Relaxed structures: P6322 BaAl2O4(10-10) on Fd-3m Si(111)

2 cells of BaAl2O4(10-10) on 7 of Si(111), with [1-21-3] along [2-31]; the film is strained by −0.8% and −2.0% in the plane and +1.3% along its normal. The learned potential PET-MAD placed the film on the substrate, for up to three pairs of terminations. DFT then relaxed up to 6 Å on each side of the interface, with the rest of the substrate held and the rest of the film rigid, and the same atoms of each slab alone.

The interface (40 Al, 20 Ba, 7 H, 80 O and 112 Si atoms), relaxed in r2SCAN+rVV10:
259
Lattice="-1.9202 9.9774 0 -7.6806 -6.6516 0 0 0 60.48" pbc="T T F"
H -5.749 -3.32 6.554
H -7.669 0.006 6.554
H -3.829 0.006 6.554
H -9.589 3.332 6.554
H -5.749 3.332 6.554
H -1.909 3.332 6.554
H -3.829 6.657 6.554
Si -5.752 -3.322 8.048
Si -7.672 0.004 8.048
Si -3.832 0.004 8.048
Si -9.592 3.33 8.048
Si -5.752 3.33 8.048
Si -1.911 3.33 8.048
Si -3.832 6.655 8.048
Si -7.673 -2.215 8.804
Si -3.833 -2.215 8.804
Si -5.753 1.111 8.804
Si -1.913 1.111 8.804
Si -7.673 4.437 8.804
Si -3.833 4.437 8.804
Si -1.912 7.763 8.804
Si -7.671 -2.214 11.153
Si -3.831 -2.214 11.153
Si -5.751 1.112 11.153
Si -1.911 1.112 11.153
Si -7.671 4.438 11.153
Si -3.831 4.438 11.153
Si -1.911 7.764 11.153
Si -7.671 -4.431 11.933
Si -5.751 -1.106 11.933
Si -1.911 -1.106 11.933
Si -7.671 2.22 11.933
Si -3.831 2.22 11.933
Si -5.751 5.546 11.933
Si -1.91 5.546 11.933
Si -7.681 -4.434 14.28
Si -5.76 -1.109 14.28
Si -1.92 -1.109 14.28
Si -7.681 2.217 14.28
Si -3.84 2.217 14.28
Si -5.76 5.543 14.28
Si -1.92 5.543 14.28
Si -5.76 -3.326 15.064
Si -7.681 0 15.064
Si -3.84 0 15.064
Si 0 0 15.064
Si -5.76 3.326 15.064
Si -1.92 3.326 15.064
Si -3.84 6.652 15.064
Si -5.76 -3.326 17.415
Si -7.681 0 17.415
Si -3.84 0 17.415
Si 0 0 17.415
Si -5.76 3.326 17.415
Si -1.92 3.326 17.415
Si -3.84 6.652 17.415
Si -7.681 -2.217 18.199
Si -3.84 -2.217 18.199
Si -5.76 1.109 18.199
Si -1.92 1.109 18.199
Si -7.681 4.434 18.199
Si -3.84 4.434 18.199
Si -1.92 7.76 18.199
Si -7.681 -2.217 20.551
Si -3.84 -2.217 20.551
Si -5.76 1.109 20.551
Si -1.92 1.109 20.551
Si -7.681 4.434 20.551
Si -3.84 4.434 20.551
Si -1.92 7.76 20.551
Si -7.681 -4.434 21.335
Si -5.76 -1.109 21.335
Si -1.92 -1.109 21.335
Si -7.681 2.217 21.335
Si -3.84 2.217 21.335
Si -5.76 5.543 21.335
Si -1.92 5.543 21.335
Si -7.681 -4.434 23.686
Si -5.76 -1.109 23.686
Si -1.92 -1.109 23.686
Si -7.681 2.217 23.686
Si -3.84 2.217 23.686
Si -5.76 5.543 23.686
Si -1.92 5.543 23.686
Si -5.76 -3.326 24.47
Si -7.681 0 24.47
Si -3.84 0 24.47
Si 0 0 24.47
Si -5.76 3.326 24.47
Si -1.92 3.326 24.47
Si -3.84 6.652 24.47
Si -5.76 -3.334 26.784
Si -3.881 -0.001 26.804
Si -5.743 3.306 26.846
Si -1.92 3.306 26.814
Si -1.943 9.955 26.807
Si -7.672 0.032 26.857
Si -3.82 6.66 26.874
Si -7.668 -2.217 27.523
Si -7.702 4.428 27.516
Si -3.876 -2.205 27.578
Si -1.955 1.071 27.567
Si -3.815 4.42 27.638
Si -5.74 1.106 27.733
Si -1.903 7.792 27.712
Si -7.743 -2.282 29.83
Si -7.76 4.416 29.829
Si -3.904 -2.142 29.936
Si -1.967 0.979 29.908
Si -3.744 4.447 30.005
Si -1.877 7.878 30.11
Si -5.743 1.135 30.159
Si -5.796 5.55 30.45
Si -7.776 -4.495 30.68
Si -1.82 5.636 30.748
Si -1.993 -1.172 30.915
Si -5.94 -1.146 30.863
Si -3.707 2.216 30.888
Si -7.589 2.365 30.942
O -5.832 5.54 32.147
O -6.406 -1.22 32.531
O -3.217 2.221 32.543
Al -4.955 7.075 32.724
Al -6.684 3.989 32.759
Al -8.278 -1.273 32.863
Al -1.34 2.241 32.851
O -3.477 6.432 33.218
O -0.987 3.812 33.389
O -6.119 -5.258 33.459
O -4.042 -2.198 33.926
O -5.581 3.293 33.897
Al -5.386 -1.105 34.106
Al -4.28 2.156 34.101
O -4.856 0.532 34.195
O -1.884 8.811 34.22
O -8.544 -0.326 34.275
O -1.127 1.276 34.258
Al -2.402 7.18 34.343
Al -7.241 -6.161 34.407
O -6.156 -1.381 35.667
O -3.518 2.406 35.672
Ba -5.864 5.484 35.741
Ba -2.482 -0.354 35.815
Ba -7.21 1.355 35.821
O -8.32 3.813 35.949
Ba -1.016 3.845 35.914
O -3.304 7.125 35.86
Al -6.896 -5.289 37.338
O -6.298 -3.656 37.252
Al -5.719 -2.013 37.262
Al -3.982 3.039 37.261
O -3.408 4.679 37.263
Al -2.826 6.318 37.312
O -3.985 -2.152 37.386
O -8.767 -0.478 37.391
O -0.949 1.52 37.391
O -5.717 3.172 37.386
O -6.384 -1.286 38.741
O -3.326 2.309 38.742
O -8.126 3.971 38.742
O -3.503 7.029 38.741
Al -3.013 -1.956 38.828
Al -7.813 -0.294 38.828
O -2.451 -0.319 38.837
O -7.252 1.344 38.837
Al -1.893 1.32 38.828
Al -6.694 2.983 38.828
Ba -6.293 -3.644 40.31
O -3.871 -2.152 40.338
O -8.671 -0.489 40.338
O -1.037 1.514 40.339
O -5.837 3.176 40.339
Ba -3.413 4.671 40.31
Ba -4.853 0.513 40.365
Ba -1.973 8.828 40.365
Al -3.32 -2.843 41.846
Al -8.12 -1.18 41.846
Al -1.586 2.205 41.847
O -1.01 3.837 41.829
Al -6.386 3.868 41.847
O -5.81 5.5 41.829
O -6.384 -1.289 41.934
O -3.323 2.318 41.935
O -8.123 3.981 41.935
O -3.503 7.025 41.934
O -3.983 -2.117 43.288
O -8.784 -0.454 43.288
O -0.926 1.477 43.289
O -5.726 3.14 43.289
Al -7.174 -6.163 43.374
Al -5.413 -1.125 43.374
O -4.852 0.512 43.383
Al -4.294 2.151 43.374
Al -2.533 7.189 43.374
O -1.971 8.827 43.383
O -6.271 -1.321 44.885
Ba -2.453 -0.318 44.912
Ba -7.253 1.345 44.912
O -3.437 2.345 44.886
Ba -1.013 3.84 44.856
O -8.237 4.008 44.886
Ba -5.813 5.502 44.856
O -3.391 6.994 44.885
Al -6.866 -5.278 46.394
O -6.29 -3.646 46.376
Al -5.72 -2.011 46.393
Al -3.986 3.037 46.394
O -3.41 4.669 46.376
Al -2.84 6.303 46.393
O -3.984 -2.121 46.48
O -8.784 -0.458 46.48
O -0.923 1.487 46.481
O -5.723 3.15 46.481
O -6.384 -1.286 47.834
O -3.326 2.309 47.835
O -8.126 3.971 47.835
O -3.503 7.029 47.834
Al -3.013 -1.956 47.921
Al -7.813 -0.294 47.921
O -2.451 -0.319 47.93
O -7.252 1.344 47.93
Al -1.893 1.32 47.921
Al -6.694 2.983 47.921
Ba -6.294 -3.643 49.394
O -3.906 -2.178 49.408
O -8.707 -0.515 49.408
O -1.004 1.541 49.409
O -5.804 3.204 49.409
Ba -3.414 4.671 49.394
Ba -4.853 0.515 49.49
Ba -1.972 8.829 49.49
Al -3.346 -2.815 50.933
Al -8.146 -1.152 50.933
Al -1.56 2.181 50.934
Al -6.36 3.844 50.934
O -6.408 -1.144 51.014
O -3.299 2.188 51.013
O -1.004 3.837 50.961
O -8.099 3.851 51.013
O -5.804 5.5 50.961
O -3.528 7.17 51.014
O -4.068 -2.087 52.353
O -8.869 -0.424 52.353
O -0.845 1.447 52.355
O -5.646 3.11 52.355
Al -5.528 -1.124 52.552
Al -4.178 2.158 52.553
Al -8.978 3.821 52.553
Al -2.647 7.19 52.552
O -4.847 0.515 52.663
O -1.966 8.83 52.663
Ba -2.453 -0.32 53.755
Ba -7.253 1.343 53.755
Ba -1.01 3.839 53.795
Ba -5.811 5.502 53.795
O -6.522 -1.416 53.928
O -3.19 2.457 53.93
O -7.99 4.12 53.93
O -3.642 6.898 53.928

The strained slab of P6322 BaAl2O4(10-10) alone (40 Al, 20 Ba and 80 O atoms), relaxed in r2SCAN+rVV10:
140
Lattice="-1.9202 9.9774 0 -7.6806 -6.6516 0 0 0 34.56" pbc="T T F"
O -1 3.825 6.56
O -5.799 5.488 6.56
O -6.363 -1.072 6.947
O -3.341 2.102 6.945
O -8.141 3.765 6.945
O -3.482 7.242 6.947
Al -8.003 -1.366 7.04
Al -1.697 2.374 7.04
Al -6.497 4.037 7.039
Al -5.122 6.948 7.04
O -4.042 -2.174 8.253
O -8.842 -0.511 8.254
O -0.872 1.508 8.255
O -5.672 3.17 8.255
Al -5.404 -1.081 8.38
Al -4.297 2.092 8.38
Al -9.097 3.756 8.38
Al -2.524 7.234 8.38
O -4.842 0.503 8.83
O -1.962 8.818 8.83
O -6.331 -1.468 9.847
O -3.375 2.486 9.848
O -8.175 4.149 9.848
O -3.45 6.847 9.847
Ba -2.448 -0.325 9.925
Ba -7.249 1.338 9.925
Ba -1.013 3.835 10.066
Ba -5.814 5.498 10.066
Al -6.857 -5.281 11.396
Al -5.728 -2.016 11.395
Al -3.977 3.034 11.396
Al -2.848 6.299 11.395
O -6.29 -3.649 11.519
O -3.987 -2.117 11.483
O -8.787 -0.454 11.483
O -0.918 1.475 11.484
O -5.718 3.137 11.484
O -3.41 4.665 11.518
O -6.383 -1.289 12.84
O -3.325 2.305 12.841
O -8.125 3.968 12.841
O -3.502 7.025 12.84
Al -3.012 -1.96 12.927
Al -7.812 -0.297 12.927
O -2.451 -0.323 12.936
O -7.251 1.34 12.936
Al -1.893 1.316 12.927
Al -6.693 2.979 12.927
Ba -6.293 -3.647 14.409
O -3.87 -2.156 14.437
O -8.67 -0.493 14.437
O -1.036 1.51 14.438
O -5.836 3.173 14.438
Ba -3.412 4.667 14.409
Ba -4.852 0.51 14.464
Ba -1.972 8.824 14.464
Al -3.319 -2.847 15.945
Al -8.12 -1.184 15.945
Al -1.585 2.201 15.946
O -1.009 3.834 15.928
Al -6.386 3.864 15.946
O -5.81 5.497 15.928
O -6.383 -1.293 16.033
O -3.322 2.315 16.034
O -8.123 3.978 16.034
O -3.503 7.021 16.033
O -3.983 -2.121 17.387
O -8.783 -0.458 17.387
O -0.925 1.473 17.388
O -5.725 3.136 17.388
Al -7.173 -6.167 17.473
Al -5.412 -1.129 17.473
O -4.851 0.509 17.482
Al -4.293 2.147 17.473
Al -2.532 7.186 17.473
O -1.971 8.823 17.482
O -6.27 -1.325 18.983
Ba -2.452 -0.322 19.011
Ba -7.252 1.341 19.011
O -3.436 2.341 18.985
Ba -1.012 3.836 18.956
O -8.236 4.004 18.985
Ba -5.812 5.499 18.956
O -3.39 6.99 18.983
Al -6.866 -5.282 20.493
O -6.29 -3.649 20.474
Al -5.719 -2.015 20.492
Al -3.985 3.033 20.493
O -3.409 4.665 20.474
Al -2.839 6.299 20.492
O -3.983 -2.124 20.579
O -8.783 -0.462 20.579
O -0.922 1.483 20.58
O -5.722 3.146 20.58
O -6.383 -1.289 21.933
O -3.325 2.305 21.934
O -8.125 3.968 21.934
O -3.502 7.025 21.933
Al -3.012 -1.96 22.02
Al -7.812 -0.297 22.02
O -2.451 -0.323 22.029
O -7.251 1.34 22.029
Al -1.893 1.316 22.02
Al -6.693 2.979 22.02
Ba -6.293 -3.647 23.492
O -3.905 -2.182 23.507
O -8.706 -0.519 23.507
O -1.003 1.537 23.508
O -5.803 3.2 23.508
Ba -3.413 4.667 23.492
Ba -4.852 0.511 23.589
Ba -1.972 8.825 23.589
Al -3.345 -2.819 25.032
Al -8.145 -1.156 25.032
Al -1.559 2.177 25.033
Al -6.359 3.84 25.033
O -6.407 -1.148 25.113
O -3.298 2.185 25.112
O -8.098 3.848 25.112
O -1.003 3.833 25.06
O -5.803 5.496 25.06
O -3.527 7.166 25.113
O -4.067 -2.091 26.452
O -8.868 -0.428 26.452
O -0.844 1.444 26.454
O -5.645 3.106 26.454
Al -5.527 -1.128 26.651
Al -4.177 2.154 26.652
Al -8.977 3.817 26.652
Al -2.647 7.187 26.651
O -4.846 0.511 26.762
O -1.966 8.826 26.762
Ba -2.452 -0.324 27.854
Ba -7.252 1.339 27.854
Ba -1.01 3.835 27.894
Ba -5.81 5.498 27.894
O -6.521 -1.42 28.027
O -3.189 2.454 28.029
O -7.989 4.116 28.029
O -3.641 6.894 28.027

The interface (40 Al, 20 Ba, 7 H, 80 O and 112 Si atoms), relaxed in r2SCAN+rVV10:
259
Lattice="-1.9202 9.9774 0 -7.6806 -6.6516 0 0 0 61.44" pbc="T T F"
H -5.749 -3.32 6.735
H -7.669 0.006 6.735
H -3.829 0.006 6.735
H -9.589 3.332 6.735
H -5.749 3.332 6.735
H -1.909 3.332 6.735
H -3.829 6.657 6.735
Si -5.752 -3.322 8.228
Si -7.672 0.004 8.228
Si -3.832 0.004 8.228
Si -9.592 3.33 8.228
Si -5.752 3.33 8.228
Si -1.911 3.33 8.228
Si -3.832 6.655 8.228
Si -7.673 -2.215 8.985
Si -3.833 -2.215 8.985
Si -5.753 1.111 8.985
Si -1.913 1.111 8.985
Si -7.673 4.437 8.985
Si -3.833 4.437 8.985
Si -1.912 7.763 8.985
Si -7.671 -2.214 11.334
Si -3.831 -2.214 11.334
Si -5.751 1.112 11.334
Si -1.911 1.112 11.334
Si -7.671 4.438 11.334
Si -3.831 4.438 11.334
Si -1.911 7.764 11.334
Si -7.671 -4.431 12.113
Si -5.751 -1.106 12.113
Si -1.911 -1.106 12.113
Si -7.671 2.22 12.113
Si -3.831 2.22 12.113
Si -5.751 5.546 12.113
Si -1.91 5.546 12.113
Si -7.681 -4.434 14.46
Si -5.76 -1.109 14.46
Si -1.92 -1.109 14.46
Si -7.681 2.217 14.46
Si -3.84 2.217 14.46
Si -5.76 5.543 14.46
Si -1.92 5.543 14.46
Si -5.76 -3.326 15.244
Si -7.681 0 15.244
Si -3.84 0 15.244
Si 0 0 15.244
Si -5.76 3.326 15.244
Si -1.92 3.326 15.244
Si -3.84 6.652 15.244
Si -5.76 -3.326 17.595
Si -7.681 0 17.595
Si -3.84 0 17.595
Si 0 0 17.595
Si -5.76 3.326 17.595
Si -1.92 3.326 17.595
Si -3.84 6.652 17.595
Si -7.681 -2.217 18.379
Si -3.84 -2.217 18.379
Si -5.76 1.109 18.379
Si -1.92 1.109 18.379
Si -7.681 4.434 18.379
Si -3.84 4.434 18.379
Si -1.92 7.76 18.379
Si -7.681 -2.217 20.731
Si -3.84 -2.217 20.731
Si -5.76 1.109 20.731
Si -1.92 1.109 20.731
Si -7.681 4.434 20.731
Si -3.84 4.434 20.731
Si -1.92 7.76 20.731
Si -7.681 -4.434 21.515
Si -5.76 -1.109 21.515
Si -1.92 -1.109 21.515
Si -7.681 2.217 21.515
Si -3.84 2.217 21.515
Si -5.76 5.543 21.515
Si -1.92 5.543 21.515
Si -7.681 -4.434 23.867
Si -5.76 -1.109 23.867
Si -1.92 -1.109 23.867
Si -7.681 2.217 23.867
Si -3.84 2.217 23.867
Si -5.76 5.543 23.867
Si -1.92 5.543 23.867
Si -5.76 -3.326 24.651
Si -7.681 0 24.651
Si -3.84 0 24.651
Si 0 0 24.651
Si -5.76 3.326 24.651
Si -1.92 3.326 24.651
Si -3.84 6.652 24.651
Si -5.79 -3.364 27.041
Si -7.671 -0.009 27.003
Si -3.893 0.009 27.008
Si -9.586 3.271 27.035
Si -5.745 3.329 26.993
Si -1.921 3.334 26.981
Si -3.812 6.646 27
Si -3.839 -2.229 27.703
Si -1.925 1.095 27.682
Si -7.706 -2.213 27.826
Si -5.8 1.137 27.843
Si -7.668 4.378 27.831
Si -3.822 4.439 27.767
Si -1.891 7.699 27.873
Si -3.821 -2.272 30.039
Si -1.996 1.199 30.02
Si -3.912 4.408 30.101
Si -7.642 -4.395 30.217
Si -7.778 -2.117 30.238
Si -5.748 1.239 30.235
Si -7.582 4.413 30.209
Si -1.899 7.671 30.295
Si -5.734 -1.067 30.392
Si -1.896 -1.045 30.436
Si -3.787 2.259 31.047
Si -5.725 5.588 31.038
Si -7.748 2.227 31.201
Si -2.106 5.443 31.235
O -7.787 2.197 32.904
O -2.244 5.289 32.913
Ba -0.813 1.747 33.275
Ba -2.682 -2.136 33.398
Ba -6.748 -0.625 33.434
O -2.833 0.291 33.48
Ba -5.391 3.548 33.519
O -5.243 -2.457 33.757
O -7.946 4.581 34.383
Al -8.334 2.867 34.516
O -3.047 2.947 34.643
Al -2.226 4.508 34.56
Al -5.271 -3.835 34.776
O -8.226 -2.526 34.831
Al -3.459 1.193 34.772
O -2.34 9.406 34.812
O -5.193 1.156 34.854
O -5.502 5.641 35.009
O -7.48 2.217 35.908
O -2.844 5.437 35.916
Al -1.422 -0.566 36.245
Al -6.215 1.061 36.249
O -4.211 7.888 36.234
O -5.943 -3.335 36.348
Al -7.322 -2.264 36.309
O -6.872 -0.561 36.313
O -2.653 0.681 36.261
Al -4.412 6.153 36.252
Ba -7.664 4.38 37.722
O -8.199 -2.407 37.82
Ba -4.368 -1.415 37.814
O -5.366 1.241 37.763
Ba -2.873 2.783 37.759
O -5.17 5.894 37.797
Ba -1.461 6.896 37.826
O -2.45 9.483 37.777
Al -7.587 -3.132 39.294
Al -1.052 0.253 39.295
Al -5.853 1.916 39.295
O -0.476 1.885 39.276
O -5.277 3.548 39.276
Al -4.706 5.182 39.294
O -5.85 -3.242 39.381
O -2.789 0.366 39.382
O -7.59 2.029 39.382
O -2.97 5.073 39.381
O -8.25 -2.407 40.735
O -5.192 1.188 40.736
O -5.37 5.908 40.735
O -2.312 9.502 40.736
Al -4.879 -3.077 40.822
O -4.318 -1.44 40.831
Al -3.76 0.199 40.822
Al -8.56 1.862 40.822
Al -1.999 5.237 40.822
O -1.438 6.875 40.831
O -5.737 -3.273 42.332
O -2.903 0.393 42.333
Ba -0.479 1.887 42.304
O -7.703 2.055 42.333
Ba -5.279 3.55 42.304
O -2.857 5.041 42.332
Ba -6.719 -0.608 42.359
Ba -3.839 7.707 42.359
Al -5.186 -3.964 43.84
Al -3.452 1.084 43.841
Al -8.253 2.747 43.841
O -2.876 2.716 43.823
O -7.677 4.379 43.823
Al -2.306 4.351 43.84
O -8.25 -2.41 43.928
O -5.189 1.198 43.929
O -5.37 5.904 43.928
O -2.309 9.512 43.929
O -5.85 -3.238 45.282
O -2.792 0.356 45.283
O -7.593 2.019 45.283
O -2.97 5.077 45.282
Al -7.279 -2.246 45.368
O -6.718 -0.608 45.377
Al -1.36 -0.633 45.368
Al -6.16 1.03 45.368
Al -4.399 6.069 45.368
O -3.838 7.706 45.377
O -8.137 -2.442 46.879
Ba -4.319 -1.439 46.906
O -5.303 1.224 46.88
Ba -2.879 2.719 46.851
Ba -7.68 4.381 46.851
O -5.257 5.873 46.879
Ba -1.439 6.876 46.906
O -2.423 9.538 46.88
Al -7.587 -3.132 48.387
Al -1.052 0.253 48.388
Al -5.853 1.916 48.388
O -0.476 1.885 48.37
O -5.277 3.548 48.37
Al -4.706 5.182 48.387
O -5.85 -3.242 48.475
O -2.789 0.366 48.475
O -7.59 2.029 48.475
O -2.97 5.073 48.475
O -8.257 -2.409 49.829
O -4.316 -1.441 49.778
O -5.185 1.19 49.83
O -5.377 5.905 49.829
O -1.436 6.873 49.778
O -2.305 9.504 49.83
Al -4.883 -3.071 49.914
Al -3.756 0.192 49.916
Al -8.556 1.855 49.916
Al -2.003 5.243 49.914
Ba -6.721 -0.608 51.251
Ba -3.841 7.707 51.251
Ba -0.477 1.886 51.387
Ba -5.278 3.549 51.387
O -5.682 -3.119 51.47
O -2.958 0.241 51.47
O -7.759 1.904 51.47
O -2.801 5.195 51.47
O -2.874 2.717 52.477
O -7.674 4.38 52.477
Al -5.204 -4.011 52.93
Al -3.433 1.134 52.931
Al -8.234 2.797 52.931
Al -2.323 4.304 52.93
O -8.258 -2.365 53.054
O -5.18 1.163 53.056
O -5.378 5.95 53.054
O -2.3 9.478 53.056
Al -7.068 -2.187 54.26
Al -1.568 -0.689 54.263
Al -6.368 0.974 54.263
Al -4.188 6.128 54.26
O -5.942 -3.416 54.373
O -2.704 0.531 54.375
O -7.505 2.194 54.375
O -3.061 4.898 54.373
O -6.712 -0.608 54.705
O -3.831 7.706 54.705

The strained slab of P6322 BaAl2O4(10-10) alone (40 Al, 20 Ba and 80 O atoms), relaxed in r2SCAN+rVV10:
140
Lattice="-1.9202 9.9774 0 -7.6806 -6.6516 0 0 0 34.56" pbc="T T F"
O -5.949 -3.18 6.554
O -2.641 0.146 6.61
O -2.978 5.103 6.592
Ba -6.711 -0.715 6.715
O -8.32 1.379 6.71
Ba -5.042 3.632 6.701
Ba -3.316 7.734 6.699
Ba -0.454 1.882 6.766
O -7.47 4.158 7.556
Al -5.248 -4.062 7.862
Al -3.342 0.949 7.964
O -5.109 1.182 8.046
Al -8.204 2.582 7.953
O -2.787 2.649 7.979
Al -2.334 4.37 8.018
O -5.436 5.889 8.141
O -8.284 -2.318 8.159
O -0.241 -0.204 8.337
O -6.067 -3.626 9.384
O -3.682 7.662 9.446
O -6.455 -0.758 9.505
O -2.806 0.321 9.541
Al -6.055 0.961 9.528
O -7.474 1.976 9.451
O -3.06 4.957 9.51
Al -4.407 6.066 9.541
Al -7.231 -2.339 9.558
Al -1.34 -0.624 9.61
Ba -2.875 2.69 11.023
Ba -7.68 4.302 11.029
O -8.088 -2.406 11.083
O -5.284 1.188 11.084
O -5.222 5.94 11.093
Ba -1.425 6.837 11.098
O -2.428 9.435 11.139
Ba -4.278 -1.448 11.161
Al -7.574 -3.144 12.587
Al -1.039 0.241 12.588
Al -5.84 1.904 12.588
O -0.463 1.873 12.569
O -5.264 3.536 12.569
Al -4.694 5.17 12.587
O -5.837 -3.254 12.674
O -2.776 0.354 12.675
O -7.577 2.017 12.675
O -2.957 5.061 12.674
O -8.237 -2.419 14.028
O -5.179 1.175 14.029
O -5.357 5.896 14.028
O -2.299 9.49 14.029
Al -4.866 -3.09 14.114
O -4.305 -1.452 14.124
Al -3.747 0.187 14.115
Al -8.547 1.85 14.115
Al -1.986 5.225 14.114
O -1.425 6.862 14.124
O -5.724 -3.285 15.625
O -2.89 0.38 15.626
Ba -0.466 1.875 15.597
O -7.691 2.043 15.626
Ba -5.267 3.538 15.597
O -2.844 5.029 15.625
Ba -6.706 -0.62 15.652
Ba -3.826 7.695 15.652
Al -5.174 -3.976 17.133
Al -3.439 1.072 17.134
Al -8.24 2.735 17.134
O -2.864 2.704 17.116
Al -2.293 4.338 17.133
O -7.664 4.367 17.116
O -8.237 -2.422 17.221
O -5.176 1.186 17.222
O -5.357 5.892 17.221
O -2.296 9.5 17.222
O -5.837 -3.25 18.575
O -2.779 0.344 18.576
O -7.58 2.007 18.576
O -2.957 5.064 18.575
Al -7.266 -2.258 18.661
O -6.705 -0.621 18.67
Al -1.347 -0.645 18.661
Al -6.147 1.018 18.661
Al -4.386 6.056 18.661
O -3.825 7.694 18.67
Ba -2.866 2.706 20.143
Ba -7.667 4.369 20.143
O -8.125 -2.454 20.172
Ba -4.306 -1.451 20.199
O -5.29 1.212 20.172
O -5.244 5.861 20.172
Ba -1.426 6.863 20.199
O -2.41 9.526 20.172
Al -7.574 -3.144 21.68
Al -1.039 0.241 21.681
Al -5.84 1.904 21.681
O -0.463 1.873 21.662
O -5.264 3.536 21.662
Al -4.694 5.17 21.68
O -5.837 -3.254 21.767
O -2.776 0.354 21.768
O -7.577 2.017 21.768
O -2.957 5.061 21.767
O -8.244 -2.422 23.122
O -4.303 -1.454 23.071
O -5.172 1.178 23.123
O -5.364 5.893 23.122
O -1.423 6.861 23.071
O -2.292 9.492 23.123
Al -4.87 -3.083 23.207
Al -3.743 0.179 23.208
Al -8.543 1.842 23.208
Al -1.99 5.231 23.207
Ba -6.709 -0.62 24.543
Ba -3.828 7.695 24.543
Ba -0.464 1.874 24.68
Ba -5.265 3.537 24.68
O -5.669 -3.132 24.763
O -2.945 0.229 24.763
O -7.746 1.892 24.763
O -2.789 5.183 24.763
O -2.861 2.705 25.77
O -7.661 4.368 25.77
Al -5.191 -4.023 26.223
Al -3.42 1.122 26.224
Al -8.221 2.784 26.224
Al -2.31 4.292 26.223
O -8.245 -2.377 26.347
O -5.167 1.151 26.348
O -5.365 5.938 26.347
O -2.287 9.466 26.348
Al -7.055 -2.199 27.553
Al -1.555 -0.701 27.555
Al -6.355 0.962 27.555
Al -4.175 6.116 27.553
O -5.929 -3.429 27.666
O -2.691 0.519 27.668
O -7.492 2.182 27.668
O -3.049 4.886 27.666
O -6.699 -0.62 27.998
O -3.818 7.694 27.998
